Relaxed structures from a DFT study of the reaction C3H9OSi* + H* → C3H10OSi at a full inhibitor layer of (dimethylamino)trimethylsilane (bound by SiMe3(NMe2) + H* → SiC3H9* + C2H7N; 3.0 per nm²) on hydroxylated monoclinic ZrO2(-111), with 4.5 bridging OH per nm²

They can include metastable forms and reference structures, such as a clean host or a free molecule. Learned potentials proposed many of the starting structures, and made any amorphous part.

A slab (C9H34O77Si3Zr36), relaxed in r2SCAN+rVV10 with the first 45 atoms held:
159
Lattice="11.9703 0 0 -4.9808 11.1149 0 0 0 30" pbc="T T F"
H 0.136 2.003 6.001
H 6.455 5.707 6.001
H 0.808 9.414 6
H 7.439 2.711 6.131
H 1.79 6.416 6.131
H -3.862 10.115 6.135
O -0.314 2.757 6.399
O 6.005 6.461 6.4
O 0.357 10.167 6.4
O 7.946 3.331 6.665
O 2.297 7.037 6.664
O -3.355 10.739 6.665
O 10.665 0.424 7.316
O 5.014 4.129 7.315
O -0.636 7.834 7.316
O 4.149 0.677 7.63
O 8.146 0.699 7.563
Zr 9.684 2.355 7.648
O -1.501 4.382 7.631
O 2.496 4.404 7.561
Zr 4.033 6.059 7.648
O -3.155 8.109 7.562
O 4.819 8.087 7.63
Zr -1.617 9.764 7.648
Zr 3.741 2.632 8.046
Zr -1.91 6.337 8.046
Zr 4.411 10.042 8.046
Zr 6.226 0.108 8.101
Zr 0.575 3.813 8.1
Zr 6.894 7.518 8.101
O 1.751 2.014 8.175
O 8.07 5.719 8.178
O 2.42 9.424 8.178
Zr 0.501 0.4 8.405
Zr 6.821 4.106 8.405
Zr 1.17 7.811 8.405
O 5.89 2.14 8.743
O 0.24 5.845 8.743
O 6.559 9.55 8.743
O -0.659 2.231 9.026
O 5.661 5.936 9.027
O 0.01 9.641 9.027
O 8.57 3.07 9.241
O 2.919 6.775 9.241
O -2.731 10.48 9.241
O 3.804 3.023 9.982
O -1.862 6.703 10.003
O 4.477 10.446 9.978
O 6.677 0.185 10.302
O 1.024 3.909 10.302
O 7.354 7.591 10.323
O 0.238 0.308 10.545
O 6.574 4.034 10.539
O 0.911 7.719 10.54
Zr 5.564 2.032 10.849
Zr -0.121 5.734 10.847
Zr 6.23 9.447 10.854
O 4.254 0.476 11.045
O -1.417 4.174 11.029
O 4.916 7.873 10.994
Zr 6.042 6.03 11.141
Zr -0.25 2.321 11.157
Zr 2.979 7.279 11.241
Zr 0.382 9.74 11.15
Zr 8.622 3.548 11.295
Zr -2.689 10.989 11.286
O 4.083 5.457 11.439
O -1.571 9.134 11.397
O 9.77 1.728 11.479
Zr 8.423 0.159 11.565
Zr 2.769 3.828 11.573
Zr -2.871 7.572 11.607
O 1.809 1.884 11.868
O 8.097 5.57 11.935
O 2.439 9.294 11.874
O 7.305 1.992 12.059
O 1.638 5.695 12.099
O -4 9.388 12.1
O 4.583 3.001 12.422
O 5.139 10.23 12.438
O -1.072 6.646 12.495
O -0.13 2.98 13.107
O 6.106 6.551 13.183
O 0.398 10.121 13.182
O 3.29 7.379 13.402
O -2.279 11.041 13.4
O 8.9 3.653 13.507
O 8.109 0.061 13.678
O 2.508 3.776 13.69
O -3.196 7.485 13.724
O 0.155 0.216 13.906
Zr 2.179 9.211 14.036
Zr 7.866 5.476 14.094
Zr 1.467 1.782 14.226
Zr 2.049 5.782 14.174
Zr -3.582 9.551 14.299
O 5.681 1.479 14.411
Zr 7.703 2.036 14.368
Zr 4.565 3.291 14.384
Zr 5.234 10.754 14.369
O 6.569 3.897 14.504
Zr -1.091 7.029 14.458
O 0.967 7.617 14.502
Zr -1.132 3.558 14.707
Zr 5.052 7.331 14.673
Zr -0.647 11.006 14.716
O 9.807 1.641 14.848
O 0.174 5.275 14.806
O 6.48 8.991 14.815
O -1.547 8.992 15.008
O 3.919 5.513 15.077
O 3.977 9.125 15.1
O 3.373 1.823 15.155
O -2.332 5.466 15.169
O 0.361 2.597 15.622
O 1.162 10.192 15.687
O 6.647 6.301 15.765
O -3.16 10.946 15.862
H 1.659 10.929 16.091
O 7.585 1.583 16.361
H 10.637 0.222 16.958
H 4.517 4.172 17.037
H 6.133 3.388 17.102
H 9.242 3.893 17.129
H 4.245 10.254 17.193
H -1.277 2.856 17.304
Si 6.277 5.89 17.332
H 4.458 0.845 17.418
H 4.034 7.038 17.382
C 5.508 4.191 17.503
H -0.475 10.175 17.479
Si -2.865 11.009 17.481
C 9.745 0.025 17.569
Si 8.615 1.528 17.633
C 9.691 3.07 17.695
H 5.347 8.186 17.723
H 8.71 5.992 17.809
H -3.04 8.571 17.772
C -1.016 11.063 17.815
H 1.748 2.309 17.858
C 5.004 7.159 17.877
H 7.36 9.339 18.017
H 0.283 1.41 18.212
C -3.54 9.434 18.22
C 1.369 1.387 18.303
C 7.799 5.983 18.412
H 5.349 3.975 18.565
H 5.143 10.894 18.566
H 9.833 3.448 18.71
H 4.805 7.05 18.947
H -0.873 11.112 18.9
H 7.797 6.889 19.018
H 7.855 5.125 19.086
H 6.948 0.512 19.154
C 7.593 1.394 19.192
H 6.948 2.265 19.323
H -3.395 9.379 19.302
H 1.623 1.379 19.367
H 8.228 1.309 20.078
